Relaxed structures from a DFT study of O on C's site next to a vacancy of C in SiC (F-43m)

They can include metastable forms and reference structures, such as a clean host or a free molecule. Learned potentials proposed many of the starting structures, and made any amorphous part.

A periodic cell (C126OSi128), relaxed in HSE06:
255
Lattice="-8.6979 8.6979 8.6979 8.6979 -8.6979 8.6979 8.6979 8.6979 -8.6979" pbc="T T T"
C 7.623 7.624 -7.598
Si 8.711 6.536 -6.499
Si 6.53 8.702 -6.519
C 7.607 5.439 -5.425
C 11.949 5.376 -5.364
C 5.438 7.612 -5.436
C 9.728 7.621 -5.355
Si 8.696 4.347 -4.346
Si 13.045 4.326 -4.317
Si 6.522 6.525 -4.343
Si 10.859 6.518 -4.331
Si 8.671 8.707 -4.31
Si 6.52 10.873 -4.349
C 7.608 3.259 -3.259
C 5.433 5.439 -3.26
C 5.436 9.778 -3.264
C 3.275 11.946 -3.275
C 11.959 3.239 -3.238
C 9.776 5.428 -3.247
C 7.59 7.611 -3.237
Si 4.347 2.207 -2.198
Si 13.049 2.163 -2.162
Si 10.868 4.34 -2.167
Si 6.522 4.351 -2.173
Si 4.346 6.522 -2.174
Si 8.692 6.521 -2.167
Si 6.515 8.692 -2.163
Si 4.353 10.849 -2.182
C 11.96 1.078 -1.079
C 3.251 1.16 -1.148
C 5.434 3.268 -1.092
C 9.778 3.253 -1.081
C 3.258 5.438 -1.088
C 7.606 5.434 -1.081
C 11.956 5.436 -1.085
C 5.429 7.609 -1.078
C 3.261 9.781 -1.089
C 7.612 9.781 -1.085
C 5.444 11.942 -1.103
C 1.135 12.001 -1.075
Si 0.013 0.025 0.012
Si 6.488 2.149 -0.007
Si 2.161 2.193 -0.005
Si 10.868 2.168 0.002
Si 4.347 4.35 0.001
Si 8.686 4.338 0.002
Si 13.044 4.35 -0.001
Si 2.172 6.523 -0.001
Si 6.522 6.521 0.006
Si 10.87 6.522 0
Si 0.002 8.702 -0.003
Si 4.346 8.692 0.005
Si 2.183 10.87 0.001
Si 6.535 10.858 0.004
Si 4.397 12.995 -0.003
Si 0.079 13.134 0.035
C 5.373 1.035 1.055
C 9.778 1.083 1.088
C 14.136 1.087 1.088
C 1.03 1.168 1.097
C 7.591 3.244 1.085
C 3.257 3.267 1.085
C 11.957 3.259 1.087
C 1.087 5.439 1.087
C 5.438 5.435 1.095
C 9.779 5.431 1.087
C -1.086 7.615 1.086
C 3.262 7.609 1.092
C 7.612 7.609 1.092
C 1.092 9.79 1.084
C 5.435 9.784 1.089
C -1.047 11.992 1.082
C 3.26 11.987 1.065
C 1.174 14.224 1.137
Si 2.036 0.009 2.184
Si 6.475 -0.024 2.151
Si 10.869 -0.005 2.169
Si 4.325 2.148 2.155
Si -0.027 2.213 2.183
Si 8.681 2.165 2.172
Si 13.047 2.17 2.168
Si 6.52 4.34 2.18
Si 10.867 4.345 2.17
Si 2.175 4.352 2.176
Si 0.003 6.527 2.171
Si 4.355 6.523 2.183
Si 8.7 6.52 2.178
Si -2.171 8.704 2.172
Si 2.177 8.699 2.174
Si 6.527 8.696 2.181
Si 0.007 10.881 2.175
Si 4.354 10.878 2.174
Si -2.16 13.055 2.174
Si 2.167 13.067 2.196
C 5.373 -1.119 3.209
C 3.235 1.061 3.235
C 7.584 1.073 3.247
C 11.96 -3.253 3.253
C 9.778 -1.086 3.257
C -1.094 1.098 3.272
C 11.959 1.082 3.257
C 5.426 3.246 3.253
C 1.083 3.275 3.269
C 9.78 3.259 3.264
C 14.134 3.26 3.255
C -1.086 5.438 3.258
C 3.266 5.437 3.266
C 7.622 5.433 3.275
C 11.958 5.435 3.258
C 1.092 7.613 3.259
C 5.448 7.608 3.274
C -1.084 9.788 3.257
C 3.263 9.791 3.257
C -3.256 11.964 3.256
C 1.089 11.951 3.269
C 5.436 11.956 3.265
Si 13.049 -4.337 4.337
Si 6.488 -2.182 4.323
Si 10.868 -2.173 4.342
Si 4.325 -0.019 4.322
Si 8.681 -0.002 4.339
Si 13.047 -0.006 4.344
Si 2.165 2.167 4.341
Si 6.516 2.169 4.344
Si 10.867 2.161 4.335
Si 4.354 4.344 4.349
Si 13.051 4.341 4.325
Si -2.163 6.528 4.334
Si 2.179 6.525 4.35
Si 0.005 8.7 4.343
Si -2.172 10.875 4.345
Si 0.003 4.355 4.351
Si 8.709 4.351 4.365
Si 6.546 6.525 4.372
Si -4.344 8.698 4.355
Si 4.355 8.7 4.351
Si 2.174 10.87 4.357
Si 6.526 10.868 4.352
C 7.608 -5.433 5.433
C 11.959 -5.412 5.413
C 5.434 -3.266 5.443
C 9.778 -3.255 5.427
C 3.257 -1.089 5.441
C 7.59 -1.089 5.419
C 11.957 -1.087 5.434
C 1.083 1.095 5.449
C 5.426 1.079 5.421
C 9.78 1.089 5.433
C -1.085 3.26 5.435
C 3.263 3.256 5.43
C 7.617 3.265 5.44
C -3.254 5.421 5.418
C 1.09 5.439 5.438
C 5.448 5.434 5.442
C -1.08 7.609 5.424
C 3.265 7.612 5.438
C -3.261 9.788 5.432
C 1.086 9.78 5.44
C 5.442 9.78 5.441
C 9.833 5.448 5.478
C -5.438 7.589 5.463
C 7.651 7.605 5.468
Si 8.696 -6.52 6.522
Si 6.523 -4.348 6.525
Si 10.868 -4.342 6.515
Si 4.347 -2.173 6.524
Si 8.686 -2.172 6.512
Si 2.175 0.002 6.526
Si 6.52 0.006 6.514
Si 10.867 -0.004 6.519
Si 0.003 2.177 6.53
Si 4.354 2.174 6.518
Si 8.709 2.191 6.525
Si -2.159 4.342 6.516
Si 2.178 4.347 6.521
Si 10.893 4.308 6.483
Si 6.547 4.364 6.538
Si -4.3 6.521 6.472
Si 0.003 6.524 6.52
Si 4.357 6.524 6.526
Si -6.531 8.72 6.543
Si -2.172 8.691 6.507
Si 2.175 8.695 6.527
Si 6.538 8.698 6.532
Si -0.007 10.867 6.525
Si 8.777 6.558 6.611
O -5.241 5.249 7.423
C 7.607 -7.6 7.613
C 5.433 -5.434 7.613
C 9.776 -5.421 7.602
C 7.606 -3.255 7.609
C 1.087 -1.087 7.613
C 5.438 -1.08 7.61
C 9.779 -1.087 7.605
C 3.266 1.092 7.611
C 7.622 1.101 7.607
C 1.09 3.263 7.613
C 5.448 3.268 7.609
C -1.085 5.43 7.605
C 3.265 5.435 7.609
C 7.646 5.455 7.629
C -3.258 7.575 7.575
C 1.085 7.609 7.612
C 5.445 7.609 7.614
C -1.1 9.773 7.609
C -7.524 7.66 7.7
Si -4.461 8.657 8.588
Si 6.522 -6.517 8.699
Si 8.692 -4.341 8.696
Si 6.522 -2.168 8.695
Si 0.003 -0.003 8.701
Si 4.355 0.009 8.697
Si 2.179 2.175 8.7
Si 6.546 2.198 8.7
Si 0.003 4.346 8.698
Si 4.357 4.352 8.698
Si -2.174 6.514 8.689
Si 2.175 6.522 8.696
Si 6.543 6.535 8.709
Si -0.009 8.693 8.697
Si 4.354 8.694 8.7
Si -6.204 7.109 9.284
C -3.258 5.401 9.75
C 7.59 -5.411 9.785
C 5.429 -3.252 9.783
C 3.262 -1.083 9.784
C 1.092 1.085 9.787
C 5.448 1.1 9.783
C -1.08 3.249 9.783
C 3.265 3.263 9.786
C 1.085 5.438 9.783
C 5.445 5.44 9.784
C -1.101 7.603 9.777
C 3.262 7.609 9.783
Si -4.461 6.414 10.831
Si 6.515 -4.337 10.867
Si 4.346 -2.169 10.867
Si 2.177 -0.001 10.874
Si 0.005 2.169 10.874
Si 4.355 2.177 10.874
Si -2.172 4.332 10.865
Si 2.175 4.352 10.87
Si -0.009 6.523 10.867
Si 4.354 6.526 10.868
C -1.1 5.435 11.947
C 1.092 -1.091 11.964
C 5.435 -1.086 11.958
C -1.084 1.083 11.962
C 3.263 1.083 11.965
C 1.086 3.266 11.954
Si 2.183 -2.173 13.044
Si 2.174 2.182 13.045
Si -0.007 4.351 13.041
Si 0.007 0.001 13.056
C 1.089 1.094 14.125

A periodic cell (C126OSi128, charge +2), relaxed in DD-r2SCAN (15.3% exact exchange):
255
Lattice="-8.6886 8.6886 8.6886 8.6886 -8.6886 8.6886 8.6886 8.6886 -8.6886" pbc="T T T"
Si 8.627 6.497 -6.471
Si 6.518 8.683 -6.51
C 9.75 7.544 -5.42
C 5.431 7.604 -5.429
C 5.431 11.942 -5.43
Si 8.677 4.334 -4.322
Si 6.498 6.52 -4.33
Si 10.842 6.499 -4.298
Si 4.34 8.695 -4.34
Si 8.661 8.685 -4.32
Si 6.513 10.862 -4.341
C 7.6 3.256 -3.256
C 5.426 5.432 -3.258
C 3.255 7.607 -3.257
C 5.427 9.78 -3.253
C 11.94 3.248 -3.247
C 9.762 5.419 -3.24
C 7.592 7.597 -3.247
C 3.254 11.977 -3.226
Si 4.361 2.225 -2.223
Si 8.695 2.174 -2.17
Si 13.037 2.163 -2.162
Si 10.858 4.336 -2.154
Si 6.518 4.351 -2.17
Si 4.339 6.52 -2.17
Si 8.68 6.515 -2.154
Si 6.506 8.693 -2.162
Si 4.34 10.87 -2.166
Si 2.183 13.093 -2.127
C 3.264 1.178 -1.175
C 11.947 1.082 -1.082
C 5.434 3.269 -1.095
C 9.774 3.255 -1.079
C 14.12 3.254 -1.082
C 3.257 5.43 -1.088
C 7.598 5.43 -1.079
C 11.945 5.426 -1.079
C 5.426 7.604 -1.082
C 9.77 7.601 -1.079
C 3.253 9.781 -1.082
C 7.598 9.777 -1.082
C 1.096 11.987 -1.044
Si 0.015 0.004 -0.001
Si 8.692 0.004 -0.004
Si 13.032 -0.003 0.002
Si 2.193 2.191 -0.026
Si 6.501 2.158 -0.02
Si 10.861 2.169 0.006
Si 0.002 4.346 -0.004
Si 4.348 4.349 -0.004
Si 8.679 4.336 0.005
Si 13.033 4.339 0.007
Si 2.173 6.515 -0.002
Si 6.512 6.518 0.006
Si 10.855 6.511 0.008
Si 4.34 8.689 0.002
Si 8.683 8.69 0.007
Si 2.169 10.853 0.004
C 5.374 1.031 1.045
C 11.944 -1.081 1.086
C 1.116 1.068 1.076
C 9.772 1.087 1.09
C 14.128 1.075 1.087
C -1.077 3.249 1.085
C 7.585 3.241 1.085
C 3.259 3.257 1.081
C 11.948 3.254 1.09
C 1.09 5.427 1.083
C 5.43 5.429 1.09
C 9.767 5.423 1.09
C -1.085 7.6 1.084
C 3.263 7.601 1.086
C 7.597 7.605 1.09
C 1.087 9.773 1.086
C 5.419 9.785 1.087
C -1.097 11.937 1.099
C 3.227 11.981 1.084
C -1.053 16.261 1.084
O 0.904 13.937 1.276
Si 6.493 -0.011 2.143
Si 4.332 2.15 2.143
Si 8.689 -2.166 2.17
Si 13.025 -2.165 2.169
Si 2.077 -0.007 2.24
Si 10.858 0.007 2.177
Si 0.003 2.177 2.182
Si 8.68 2.168 2.173
Si 13.034 2.168 2.176
Si -2.169 4.34 2.173
Si 2.178 4.346 2.17
Si 6.511 4.336 2.173
Si 10.858 4.341 2.176
Si 0.006 6.514 2.167
Si 4.35 6.515 2.177
Si 8.685 6.514 2.176
Si 2.179 8.682 2.169
Si 6.512 8.691 2.176
Si -0.008 10.836 2.175
Si 4.338 10.863 2.179
Si 2.151 12.972 2.218
C 11.943 -3.245 3.249
C 5.381 -1.094 3.234
C 3.25 1.038 3.234
C 7.579 1.075 3.248
C 5.418 3.236 3.248
C -1.077 5.425 3.25
C 1.098 7.599 3.249
C 7.596 -3.251 3.257
C 9.77 -1.079 3.261
C -1.079 1.078 3.258
C 11.944 1.095 3.269
C 1.092 3.253 3.257
C 9.768 3.259 3.265
C 3.264 5.426 3.261
C 7.603 5.425 3.265
C 11.945 5.43 3.26
C 5.439 7.601 3.269
C 9.773 7.602 3.26
C -1.085 9.769 3.254
C 3.259 9.776 3.259
C 7.597 9.776 3.258
C 1.07 11.932 3.27
C -1.102 14.103 3.27
C 3.198 14.096 3.269
Si 8.688 -4.342 4.344
Si 13.027 -4.327 4.329
Si 6.509 -2.184 4.344
Si 10.857 -2.166 4.343
Si 8.679 0.005 4.341
Si 2.16 2.165 4.345
Si 6.51 2.166 4.34
Si -4.344 4.346 4.343
Si 0.002 4.345 4.344
Si 4.348 4.335 4.341
Si -2.158 6.517 4.328
Si 2.178 6.514 4.343
Si 0.016 8.683 4.329
Si 4.35 8.685 4.349
Si -2.169 10.865 4.332
Si 6.517 10.858 4.347
Si 4.332 -0.012 4.357
Si 10.858 2.189 4.359
Si 8.694 4.351 4.354
Si 6.532 6.514 4.359
Si 2.175 10.843 4.358
Si 4.34 13.006 4.369
C 7.598 -5.428 5.429
C 5.416 -3.26 5.427
C 9.769 -3.253 5.427
C 3.248 -1.095 5.437
C 7.587 -1.084 5.422
C 1.083 1.072 5.427
C 5.422 1.079 5.427
C 9.769 1.098 5.44
C 3.259 3.244 5.422
C -1.084 3.255 5.429
C 7.603 3.26 5.435
C -3.243 5.424 5.409
C 1.09 5.426 5.427
C 5.441 5.425 5.44
C -5.418 7.616 5.426
C -1.058 7.601 5.399
C 3.262 7.601 5.432
C -3.246 9.788 5.411
C 1.087 9.771 5.431
C 5.435 9.772 5.435
C 9.789 5.445 5.45
C 7.632 7.599 5.462
Si 8.688 -6.513 6.512
Si 6.514 -4.349 6.52
Si 10.861 -4.337 6.507
Si 4.34 -2.177 6.53
Si 8.683 -2.173 6.513
Si 2.166 -0.003 6.53
Si 6.511 -0.002 6.518
Si 10.856 0.002 6.517
Si -0.005 2.171 6.52
Si 4.342 2.168 6.518
Si 8.685 2.182 6.524
Si -2.17 4.345 6.512
Si 2.17 4.34 6.513
Si 6.525 4.341 6.524
Si -4.294 6.533 6.48
Si 0.006 6.517 6.507
Si 4.345 6.513 6.517
Si -2.12 8.706 6.466
Si 2.174 8.685 6.519
Si 6.525 8.686 6.523
Si 8.748 6.528 6.561
C -3.167 7.61 7.514
C 7.611 -7.607 7.61
C 9.772 -5.428 7.597
C 7.598 -3.259 7.6
C 5.428 -1.088 7.604
C 9.771 -1.086 7.599
C 3.256 1.084 7.604
C 7.602 1.089 7.604
C -3.263 3.267 7.61
C 1.085 3.255 7.6
C 5.433 3.259 7.604
C -1.084 5.429 7.597
C 3.257 5.428 7.599
C 7.642 5.441 7.644
C 1.085 7.602 7.601
C 5.436 7.598 7.606
C -1.077 9.779 7.594
C -5.379 5.508 7.654
C -7.526 7.654 7.654
Si -4.338 8.696 8.463
Si 6.52 -6.521 8.691
Si 6.516 -2.175 8.69
Si 4.339 -0.005 8.692
Si 8.687 -0.006 8.687
Si -2.177 2.177 8.691
Si 2.168 2.172 8.69
Si 6.502 2.159 8.687
Si 0 4.347 8.685
Si 4.338 4.344 8.687
Si 8.639 4.296 8.699
Si -4.341 4.36 8.687
Si -2.154 6.538 8.663
Si 2.17 6.518 8.687
Si 6.508 6.514 8.693
Si -6.004 7.03 8.66
C 5.433 -3.263 9.776
C 3.254 -1.089 9.777
C 1.08 1.089 9.776
C 5.426 1.082 9.775
C -1.096 3.269 9.773
C 3.255 3.261 9.773
C 1.082 5.435 9.771
C 5.427 5.432 9.775
C -3.277 5.461 9.764
C -1.088 7.604 9.769
Si 4.344 -2.175 10.861
Si 2.168 0 10.861
Si 6.516 -0.006 10.857
Si -0.005 2.176 10.862
Si 4.338 2.172 10.857
Si -2.168 4.349 10.871
Si 6.491 4.337 10.863
Si 2.169 4.352 10.855
Si -4.353 6.422 10.928
C 5.433 -1.088 11.942
C 3.256 1.09 11.942
C -3.267 3.266 11.946
C 1.08 3.268 11.938
C 5.424 3.26 11.943
Si 2.18 -2.163 13.033
Si 0.001 0.001 13.031
Si 4.353 0.01 13.02
Si 2.172 2.187 13.016
C 1.079 1.103 14.098
C 3.256 3.287 14.087
Si 2.188 0.051 15.169

A periodic cell (C126OSi128, charge +1, net moment 1 μB), relaxed in DD-r2SCAN (15.3% exact exchange):
255
Lattice="-8.6886 8.6886 8.6886 8.6886 -8.6886 8.6886 8.6886 8.6886 -8.6886" pbc="T T T"
Si 8.629 6.503 -6.47
Si 6.518 8.686 -6.51
C 9.744 7.555 -5.428
C 7.602 9.773 -5.431
C 5.427 11.947 -5.426
Si 8.678 4.335 -4.326
Si 6.499 6.52 -4.332
Si 10.846 6.502 -4.326
Si 4.34 8.695 -4.34
Si 8.667 8.682 -4.334
Si 6.512 10.863 -4.342
C 7.6 3.256 -3.256
C 5.425 5.432 -3.257
C 9.765 5.422 -3.251
C 3.255 7.606 -3.257
C 7.591 7.598 -3.251
C 5.426 9.778 -3.254
C 3.253 11.981 -3.218
Si 4.356 2.218 -2.209
Si 8.694 2.174 -2.17
Si 13.035 2.165 -2.165
Si 10.859 4.339 -2.163
Si 6.518 4.351 -2.17
Si 4.34 6.519 -2.17
Si 8.683 6.516 -2.163
Si 6.508 8.691 -2.165
Si 4.342 10.869 -2.165
Si 2.193 13.11 -2.104
C 3.266 1.173 -1.156
C 7.614 1.092 -1.092
C 11.947 1.083 -1.082
C 5.436 3.27 -1.092
C 9.775 3.258 -1.082
C 14.116 3.258 -1.086
C 3.257 5.432 -1.087
C 7.601 5.432 -1.082
C 11.944 5.429 -1.085
C 5.427 7.604 -1.082
C 9.773 7.6 -1.085
C 3.253 9.779 -1.081
C 7.602 9.772 -1.086
C 1.095 11.988 -1.039
Si 0.015 0.016 -0.002
Si 8.692 0.003 -0.001
Si 13.032 -0.002 0.002
Si 2.177 2.193 -0.02
Si 6.506 2.163 -0.014
Si 10.861 2.171 0.005
Si 4.347 4.348 -0.002
Si 8.683 4.339 0.004
Si 13.031 4.344 0.003
Si 2.171 6.515 -0.002
Si 6.515 6.518 0.005
Si 10.856 6.513 0.004
Si 4.342 8.689 0.002
Si 8.688 8.687 0.003
Si 2.171 10.855 0.007
C 11.944 -1.081 1.087
C 5.392 1.048 1.052
C 1.06 1.122 1.075
C 9.774 1.089 1.09
C 14.125 1.079 1.088
C 7.592 3.248 1.086
C 3.256 3.261 1.08
C 11.947 3.257 1.09
C 1.086 5.43 1.083
C 5.433 5.43 1.09
C 9.77 5.426 1.09
C 3.262 7.6 1.087
C 7.601 7.604 1.09
C 1.084 9.77 1.085
C 5.423 9.781 1.088
C 3.231 11.975 1.084
C -1.058 16.265 1.084
O 0.896 13.93 1.28
Si 2.067 -0.03 2.134
Si 6.491 -0.016 2.144
Si 4.328 2.148 2.145
Si 8.689 -2.169 2.17
Si 13.025 -2.167 2.17
Si 10.858 0.008 2.178
Si -0.013 2.193 2.174
Si 8.682 2.17 2.176
Si 13.033 2.172 2.178
Si 2.174 4.346 2.17
Si 6.514 4.338 2.176
Si 10.859 4.345 2.179
Si 0.002 6.514 2.168
Si 4.352 6.515 2.178
Si 8.688 6.515 2.179
Si 2.177 8.681 2.17
Si 6.516 8.69 2.178
Si -0.01 10.835 2.176
Si 4.341 10.863 2.178
Si 2.159 12.974 2.219
C 5.375 -1.11 3.206
C 3.234 1.032 3.206
C 7.583 1.076 3.247
C 5.419 3.239 3.247
C 11.943 -3.248 3.25
C 9.771 -1.079 3.26
C 14.117 -1.085 3.258
C 11.944 1.098 3.271
C 1.085 3.259 3.255
C 9.77 3.262 3.269
C -1.083 5.429 3.253
C 3.264 5.428 3.26
C 7.606 5.427 3.269
C -3.258 7.602 3.257
C 1.096 7.599 3.25
C 5.442 7.6 3.271
C -1.088 9.767 3.256
C 3.259 9.773 3.258
C 7.603 9.771 3.262
C 1.069 11.928 3.267
C 5.428 11.947 3.257
C -1.105 14.102 3.267
C 3.21 14.088 3.26
Si 8.689 -4.343 4.343
Si 13.026 -4.331 4.333
Si 6.496 -2.182 4.322
Si 10.857 -2.166 4.343
Si 4.323 -0.02 4.32
Si 8.678 0.005 4.34
Si 2.161 2.153 4.322
Si 6.509 2.166 4.338
Si 0.001 4.345 4.343
Si 4.349 4.334 4.34
Si -2.164 6.517 4.337
Si 2.177 6.513 4.343
Si -4.338 8.695 4.342
Si 0.013 8.682 4.333
Si 4.35 8.685 4.348
Si -2.171 10.862 4.337
Si 6.518 10.857 4.347
Si 10.859 2.193 4.365
Si -4.345 4.35 4.353
Si 8.699 4.355 4.363
Si 6.537 6.516 4.365
Si 2.175 10.844 4.356
Si 4.337 13.011 4.354
C 7.598 -5.428 5.428
C 11.945 -5.404 5.405
C 5.416 -3.26 5.42
C 9.77 -3.252 5.426
C 3.248 -1.096 5.423
C 7.584 -1.087 5.413
C 1.083 1.072 5.42
C 5.417 1.073 5.412
C 9.769 1.098 5.441
C 3.257 3.24 5.413
C -1.084 3.254 5.428
C 7.604 3.26 5.436
C -3.247 5.429 5.421
C 1.091 5.427 5.426
C 5.442 5.426 5.441
C -5.418 7.616 5.437
C -1.061 7.601 5.405
C 3.262 7.6 5.432
C -3.247 9.786 5.419
C 1.087 9.77 5.431
C 5.433 9.77 5.435
C 3.254 11.936 5.437
C 9.792 5.448 5.462
C 7.636 7.598 5.471
Si 8.687 -6.513 6.514
Si 6.511 -4.345 6.513
Si 10.858 -4.336 6.509
Si 4.338 -2.175 6.516
Si 8.678 -2.172 6.507
Si 2.168 -0.006 6.516
Si 6.507 -0.003 6.506
Si 10.856 0.002 6.518
Si -0.002 2.167 6.513
Si 4.34 2.163 6.506
Si 8.686 2.185 6.526
Si -2.169 4.343 6.514
Si 2.172 4.335 6.507
Si 6.528 4.343 6.526
Si -4.307 6.533 6.509
Si 0.007 6.515 6.509
Si 4.346 6.512 6.518
Si -6.5 8.726 6.509
Si -2.127 8.701 6.479
Si 2.175 8.685 6.519
Si 6.524 8.687 6.524
Si 8.765 6.538 6.585
C -3.172 7.611 7.533
C 7.601 -7.601 7.607
C 9.767 -5.42 7.595
C 7.594 -3.255 7.596
C 5.425 -1.087 7.598
C 9.769 -1.087 7.597
C 3.257 1.082 7.598
C 7.599 1.088 7.6
C -3.257 3.257 7.607
C 1.089 3.25 7.596
C 5.431 3.256 7.6
C -1.076 5.424 7.595
C 3.257 5.425 7.597
C 7.643 5.44 7.649
C 1.087 7.602 7.601
C 5.435 7.598 7.607
C -5.379 5.523 7.684
C -7.51 7.654 7.685
Si -4.334 8.699 8.511
Si 6.515 -6.514 8.69
Si 8.683 -4.339 8.684
Si 6.511 -2.173 8.687
Si 4.338 -0.006 8.687
Si 8.684 -0.006 8.685
Si -2.17 2.172 8.689
Si 2.171 2.167 8.687
Si 6.501 2.157 8.685
Si 0.005 4.339 8.684
Si 4.338 4.34 8.685
Si 8.641 4.298 8.706
Si -4.329 4.36 8.687
Si -2.152 6.521 8.669
Si 2.171 6.516 8.686
Si 6.51 6.515 8.696
Si -5.969 7.063 8.852
C 7.592 -5.421 9.774
C 5.425 -3.256 9.775
C 3.254 -1.089 9.776
C 7.6 -1.088 9.772
C 1.088 1.082 9.775
C 5.424 1.08 9.775
C -1.077 3.249 9.774
C 7.588 3.244 9.787
C 3.256 3.257 9.772
C -3.223 5.405 9.764
C 1.085 5.431 9.771
C 5.426 5.429 9.774
C -1.084 7.601 9.769
Si -4.376 6.411 10.822
Si 6.51 -4.339 10.862
Si 4.341 -2.173 10.864
Si 2.171 -0.003 10.864
Si 6.512 -0.007 10.859
Si 0.005 2.166 10.862
Si 4.337 2.169 10.859
Si -2.152 4.332 10.863
Si 2.169 4.347 10.857
Si 6.49 4.335 10.864
C 3.257 1.087 11.946
C 1.084 3.262 11.942
C 5.423 3.257 11.945
C -1.085 5.43 11.944
C 3.256 -3.257 11.954
C 1.087 -1.088 11.954
Si 2.182 -2.162 13.044
Si 0.005 0 13.041
Si 2.172 2.181 13.026
C 1.084 1.098 14.11
